Relaxed structures: P63/mmc Zr(10-10) on Fm-3m CaO(100)

2 cells of Zr(10-10) on 3 of CaO(100), with [1-210] along [011]; the film is strained by +4.7% and −1.1% in the plane and −1.8% along its normal. The learned potential PET-MAD placed the film on the substrate, for up to three pairs of terminations. DFT then relaxed up to 6 Å on each side of the interface, with the rest of the substrate held and the rest of the film rigid, and the same atoms of each slab alone.

The interface (Ca24O24Zr20), relaxed in r2SCAN+rVV10:
68
Lattice="3.3892 0 0 0 10.1675 0 0 0 44.8" pbc="T T F"
Ca 1.695 1.692 6.969
O 3.389 3.386 7
Ca 1.695 5.081 6.969
O 3.389 6.775 7
Ca 1.695 8.47 6.969
O 3.389 10.165 7
O 1.694 1.694 9.345
Ca 0.001 3.388 9.335
O 1.694 5.084 9.345
Ca 0.001 6.777 9.335
O 1.694 8.473 9.345
Ca 0.001 10.166 9.335
O 0 0 11.726
Ca 1.695 1.695 11.726
O 0 3.389 11.726
Ca 1.695 5.084 11.726
O 0 6.778 11.726
Ca 1.695 8.473 11.726
Ca 0 0 14.123
O 1.695 1.695 14.123
Ca 0 3.389 14.123
O 1.695 5.084 14.123
Ca 0 6.778 14.123
O 1.695 8.473 14.123
O 0 0 16.52
Ca 1.695 1.695 16.52
O 0 3.389 16.52
Ca 1.695 5.084 16.52
O 0 6.778 16.52
Ca 1.695 8.473 16.52
Ca 0 0 18.916
O 1.695 1.695 18.916
Ca 0 3.389 18.916
O 1.695 5.084 18.916
Ca 0 6.778 18.916
O 1.695 8.473 18.916
Ca 1.695 1.694 21.197
O 0.001 3.444 21.273
O 0.001 10.112 21.273
Ca 1.696 5.092 21.369
Ca 1.696 8.465 21.369
O 0.001 6.778 21.462
O 1.696 1.695 23.364
Ca 0.002 0.165 23.639
Ca 0.002 3.223 23.636
O 1.697 4.953 23.974
Ca 0.003 6.78 23.994
O 1.697 8.603 23.976
Zr 1.698 4.543 26.131
Zr 1.698 9.011 26.137
Zr 0.006 1.673 27.094
Zr 3.387 6.771 27.349
Zr 0.019 4.202 29.028
Zr 0.019 9.318 29.039
Zr 1.71 1.676 29.83
Zr 1.71 6.756 29.98
Zr 1.72 4.218 31.812
Zr 1.72 9.301 31.812
Zr 0.027 1.675 32.649
Zr 0.027 6.759 32.649
Zr 0.012 4.223 34.596
Zr 0.012 9.307 34.596
Zr 1.712 1.679 35.328
Zr 1.712 6.762 35.328
Zr 1.7 4.219 37.221
Zr 1.7 9.303 37.221
Zr 0.004 1.676 37.882
Zr 0.004 6.76 37.882

The strained slab of P63/mmc Zr(10-10) alone (Zr20), relaxed in r2SCAN+rVV10:
20
Lattice="3.3892 0 0 0 10.1675 0 0 0 25.6" pbc="T T F"
Zr 1.739 4.208 6.963
Zr 1.739 9.292 6.963
Zr 0.042 1.666 7.75
Zr 0.042 6.75 7.75
Zr 0.048 4.209 9.66
Zr 0.048 9.293 9.66
Zr 1.742 1.667 10.43
Zr 1.742 6.751 10.43
Zr 1.745 4.208 12.38
Zr 1.745 9.292 12.38
Zr 0.052 1.666 13.217
Zr 0.052 6.75 13.217
Zr 0.037 4.214 15.164
Zr 0.037 9.297 15.164
Zr 1.737 1.669 15.897
Zr 1.737 6.753 15.897
Zr 1.725 4.209 17.79
Zr 1.725 9.293 17.79
Zr 0.029 1.666 18.45
Zr 0.029 6.75 18.45
